Relaxed surfaces of Ta2OsV3 (P63/mmc)

Miller indices refer to the conventional cell with roughly a = 5.0 Å, c = 8.2 Å. A slab's termination, or an adsorbate's site, needn't be the most stable one. Unless it was free, the lattice is the bulk crystal's, which may come from another functional.

A (10-10) slab (6 Os, 12 Ta and 18 V atoms), relaxed in r2SCAN:
36
Lattice="5.018 0 0 0 8.3146 0 0 0 26.5548" pbc="T T F"
V 2.509 6.236 7.411
Ta 0 4.771 7.738
Ta 0 7.7 7.738
V 1.128 2.079 8.147
V 3.89 2.079 8.147
Os 2.509 4.17 8.809
Os 2.509 8.302 8.809
V 1.214 6.236 9.743
V 3.804 6.236 9.743
Ta 0 0.524 10.4
V 2.509 2.079 10.353
Ta 0 3.634 10.4
Ta 2.509 4.633 11.824
V 0 6.236 11.834
Ta 2.509 7.839 11.824
V 1.283 2.079 12.513
V 3.735 2.079 12.513
Os 0 0 13.277
Os 0 4.157 13.277
V 1.283 6.236 14.042
V 3.735 6.236 14.042
Ta 2.509 0.475 14.731
V 0 2.079 14.721
Ta 2.509 3.682 14.731
Ta 0 4.681 16.155
V 2.509 6.236 16.202
Ta 0 7.791 16.155
V 1.214 2.079 16.812
V 3.804 2.079 16.812
Os 2.509 0.013 17.746
Os 2.509 4.144 17.746
V 1.128 6.236 18.407
V 3.89 6.236 18.407
Ta 0 0.614 18.817
Ta 0 3.543 18.817
V 2.509 2.079 19.144

A (11-20) slab (10 Os, 20 Ta and 30 V atoms), relaxed in r2SCAN:
60
Lattice="8.3146 0 0 0 8.6915 0 0 0 27.3878" pbc="T T F"
V 2.079 3.801 7.594
V 6.236 4.89 7.594
V 2.079 1.518 8.604
V 6.236 7.174 8.604
Os 0 0 8.812
Os 4.157 0 8.812
Ta 4.606 2.932 8.784
Ta 7.866 2.932 8.784
Ta 0.448 5.759 8.784
Ta 3.709 5.759 8.784
V 6.236 0.717 9.875
V 2.079 3.589 9.881
V 6.236 5.102 9.881
V 2.079 7.974 9.875
Ta 0.504 1.449 11.183
Ta 3.653 1.449 11.183
V 6.236 2.849 11.163
Os 0 4.346 11.223
Os 4.157 4.346 11.223
V 2.079 5.842 11.163
Ta 4.662 7.243 11.183
Ta 7.81 7.243 11.183
V 6.236 0.74 12.411
V 2.079 7.951 12.411
V 2.079 3.601 12.465
V 6.236 5.09 12.465
Os 0 0 13.694
Os 4.157 0 13.694
V 2.079 1.469 13.694
Ta 4.653 2.896 13.694
Ta 7.819 2.896 13.694
Ta 0.496 5.795 13.694
Ta 3.661 5.795 13.694
V 6.236 7.222 13.694
V 2.079 3.601 14.923
V 6.236 5.09 14.923
V 6.236 0.74 14.977
V 2.079 7.951 14.977
Ta 0.504 1.449 16.205
Ta 3.653 1.449 16.205
V 6.236 2.849 16.225
Os 0 4.346 16.164
Os 4.157 4.346 16.164
V 2.079 5.842 16.225
Ta 4.662 7.243 16.205
Ta 7.81 7.243 16.205
V 6.236 0.717 17.513
V 2.079 3.589 17.507
V 6.236 5.102 17.507
V 2.079 7.974 17.513
Os 0 0 18.576
Os 4.157 0 18.576
Ta 4.606 2.932 18.604
Ta 7.866 2.932 18.604
Ta 0.448 5.759 18.604
Ta 3.709 5.759 18.604
V 2.079 1.518 18.784
V 6.236 7.174 18.784
V 2.079 3.801 19.794
V 6.236 4.89 19.794

A (10-11) slab (12 Os, 24 Ta and 36 V atoms), relaxed in r2SCAN:
72
Lattice="9.7115 0 0 -2.5929 9.6953 0 0 0 26.4542" pbc="T T F"
V 1.785 2.064 7.754
V 1.309 3.862 7.809
V 0.452 6.998 7.814
V -0.025 8.799 7.764
Os 6.86 9.63 7.922
Ta 4.012 3.65 8.569
Ta 2.682 8.534 8.573
V 6.137 1.639 8.937
V 4.803 6.476 8.937
Ta 9 2.34 9.103
Ta 7.648 7.311 9.112
Os 2.363 5.833 9.236
Os 3.699 0.988 9.258
V -0.103 5.166 9.635
V 1.194 0.321 9.68
Ta 6.757 4.403 9.809
Ta 5.374 9.228 9.867
Ta 1.851 3.094 10.501
Ta 0.533 7.934 10.505
V 5.334 0.088 11.023
V 4.701 2.594 10.995
V 4.049 4.949 10.991
V 3.352 7.422 11.018
Os 7.11 1.9 11.258
Os 5.804 6.746 11.265
V -0.79 3.723 11.586
V -1.425 6.072 11.587
V -0.131 1.239 11.654
V -2.096 8.559 11.653
Ta 2.694 0.725 12.161
Ta 1.401 5.567 12.172
Ta 6.254 4.277 12.807
Ta 4.941 9.105 12.841
V 3.437 3.53 12.895
V 2.13 8.348 12.908
Os 0.972 2.871 13.225
Os -0.335 7.688 13.229
V 8.218 2.211 13.546
Ta 5.406 1.454 13.614
Ta 4.094 6.282 13.647
V 6.911 7.029 13.559
Ta 0.535 0.139 14.293
Ta -0.765 4.992 14.282
V 2.733 2 14.802
V 0.768 9.319 14.8
V 2.062 4.487 14.867
V 1.427 6.836 14.868
Os 4.544 3.813 15.189
Os 3.238 8.659 15.197
V 7.606 0.775 15.432
V 6.995 3.137 15.436
V 6.299 5.61 15.463
V 5.647 7.965 15.459
Ta 0.104 2.624 15.949
Ta -1.215 7.465 15.954
Ta 4.974 1.331 16.587
Ta 3.591 6.156 16.645
V 2.035 0.542 16.774
V 0.739 5.393 16.82
Os 7.985 4.726 17.218
Os 6.649 9.571 17.196
Ta 2.7 3.248 17.342
Ta 1.348 8.219 17.351
V 5.545 4.083 17.517
V 4.211 8.92 17.517
Ta 7.666 2.025 17.881
Ta 6.336 6.909 17.886
Os 3.488 0.929 18.532
V 0.185 3.56 18.641
V -0.673 6.697 18.645
V 0.661 1.76 18.69
V -1.149 8.495 18.7

A (10-13) slab (10 Os, 20 Ta and 30 V atoms), relaxed in r2SCAN with the first 19 atoms held:
60
Lattice="5.018 0 0 2.509 15.4629 0 0 0 26.3713" pbc="T T F"
V 3.735 13.541 11.141
V 6.301 13.541 11.141
Ta 2.509 0.753 11.324
V 5.018 4.602 11.911
Os 2.509 8.135 12.124
V 5.018 11.667 12.336
Ta 5.018 0.054 12.923
V 1.283 2.729 13.106
V 3.735 2.729 13.106
Ta 2.509 5.431 13.272
Ta 5.018 7.175 13.312
Os 5.018 14.034 13.292
V 3.792 9.877 13.478
V 6.244 9.877 13.478
Ta 2.509 12.552 13.661
V 2.509 0.938 14.248
Os 5.018 4.471 14.46
V 2.509 8.003 14.673
Ta 5.018 11.853 15.259
Os 2.509 15.17 7.672
V 2.509 3.781 7.798
Ta 5.018 7.382 8.448
V 3.785 10.047 8.453
V 6.251 10.047 8.453
Os 2.509 5.959 8.618
Ta 5.018 14.595 8.745
V 1.32 1.825 8.767
V 3.698 1.825 8.767
Ta 2.509 12.815 8.778
Ta 5.018 4.456 9.084
V 2.509 8.33 9.517
Os 5.018 11.828 9.648
V 2.509 15.377 10.003
Ta 2.509 3.726 10.602
V 1.222 6.421 10.787
V 3.796 6.421 10.787
Os 5.018 2.244 10.949
Ta 5.018 9.102 10.91
Ta 2.509 10.84 10.96
V 3.736 14.511 15.411
V 6.3 14.511 15.411
Ta 5.018 1.757 15.597
Ta 2.509 3.492 15.661
Os 2.509 10.384 15.652
V 1.288 6.174 15.794
V 3.73 6.174 15.794
Ta 5.018 8.862 15.954
V 2.509 12.722 16.674
Os 2.509 0.762 16.919
V 5.018 4.251 17.058
Ta 2.509 8.164 17.481
Ta 5.018 13.494 17.713
Ta 2.509 15.263 17.745
V 3.852 10.792 17.788
V 6.185 10.792 17.788
Os 5.018 6.637 17.951
V 1.306 2.567 18.125
V 3.712 2.567 18.125
Ta 2.509 5.22 18.135
V 5.018 8.816 18.771

A (10-12) slab (8 Os, 16 Ta and 24 V atoms), relaxed in r2SCAN:
48
Lattice="5.018 0 0 0 12.0281 0 0 0 26.6172" pbc="T T F"
Ta 0 3.122 7.767
V 1.308 0.581 7.856
V 3.71 0.581 7.856
V 0 6.403 8.391
Ta 2.509 10.06 8.35
Os 2.509 2.612 8.776
Os 0 8.717 8.778
V 0 11.18 9.267
Ta 2.509 7.346 9.546
V 1.222 4.686 9.711
V 3.796 4.686 9.711
Ta 0 1.907 10.2
Ta 2.509 0.197 10.466
V 1.285 9.564 10.845
V 3.733 9.564 10.845
Ta 0 6.907 11.17
V 2.509 3.025 11.316
Os 2.509 5.484 11.776
Os 0 11.511 11.84
V 2.509 7.985 12.283
Ta 0 4.104 12.442
V 1.287 1.463 12.801
V 3.731 1.463 12.801
Ta 2.509 10.797 13.161
Ta 0 9.053 13.456
V 1.222 6.359 13.816
V 3.796 6.359 13.816
Ta 2.509 3.718 14.176
V 0 11.865 14.334
Os 0 2.338 14.841
Os 2.509 8.339 14.777
V 0 4.797 15.301
Ta 2.509 0.915 15.447
V 1.224 10.286 15.772
V 3.794 10.286 15.772
Ta 0 7.625 16.151
Ta 2.509 5.915 16.417
V 1.287 3.136 16.906
V 3.731 3.136 16.906
Ta 0 0.476 17.071
V 2.509 8.67 17.35
Os 0 5.21 17.841
Os 2.509 11.134 17.839
V 2.509 1.419 18.226
Ta 0 9.79 18.267
V 1.201 7.241 18.761
V 3.817 7.241 18.761
Ta 2.509 4.7 18.851

A (11-22) slab (10 Os, 20 Ta and 30 V atoms), relaxed in r2SCAN:
60
Lattice="8.6915 0 0 0 9.7115 0 0 0 25.6406" pbc="T T F"
V 2.646 0.506 7.636
V 0.903 9.697 8.327
V 3.568 4.699 8.443
Ta 7.226 1.987 8.452
V 8.018 4.695 8.464
Ta 5.742 6.78 8.511
Os 4.242 2.307 8.552
V 4.996 9.641 8.576
Os 0.148 6.943 8.79
Ta 2.909 7.687 8.895
Ta 1.408 2.696 8.982
V 5.845 4.075 9.486
V 7.265 8.927 9.47
Ta 1.479 5.363 10.446
Ta 2.904 0.543 10.487
V 7.94 3.474 10.636
Os 4.315 5.803 10.646
V 5.103 8.316 10.637
Os 0.002 0.966 10.657
V 3.617 3.361 10.714
V 0.738 8.253 10.684
Ta 5.817 1.419 10.934
Ta 7.231 6.276 10.93
V 1.479 2.725 11.794
V 2.865 7.601 11.761
Ta 5.776 4.129 12.547
Ta 7.259 8.98 12.547
V 3.613 2.114 12.826
V 7.946 2.104 12.821
Os 0 4.526 12.82
V 0.745 6.948 12.82
V 5.079 6.937 12.814
Os 4.346 9.381 12.82
Ta 1.433 0.071 13.094
Ta 2.916 4.922 13.093
V 7.213 6.327 13.847
V 5.826 1.45 13.879
Ta 1.461 2.776 14.711
Ta 2.874 7.633 14.707
V 5.075 5.691 14.927
V 3.588 0.736 15.004
V 7.953 0.798 14.957
Os 4.376 3.248 14.995
V 0.752 5.577 15.004
Os 8.689 8.085 14.983
Ta 7.213 3.688 15.195
Ta 5.788 8.509 15.154
V 1.427 0.125 16.171
V 2.847 4.976 16.155
Ta 5.783 1.364 16.746
Ta 7.284 6.355 16.658
Os 8.543 2.109 16.851
Ta 2.95 2.271 17.13
Os 4.449 6.744 17.088
V 3.696 9.122 17.064
V 0.674 4.356 17.176
V 5.124 4.353 17.198
Ta 1.466 7.064 17.189
V 7.788 9.066 17.313
V 6.045 8.545 18.004
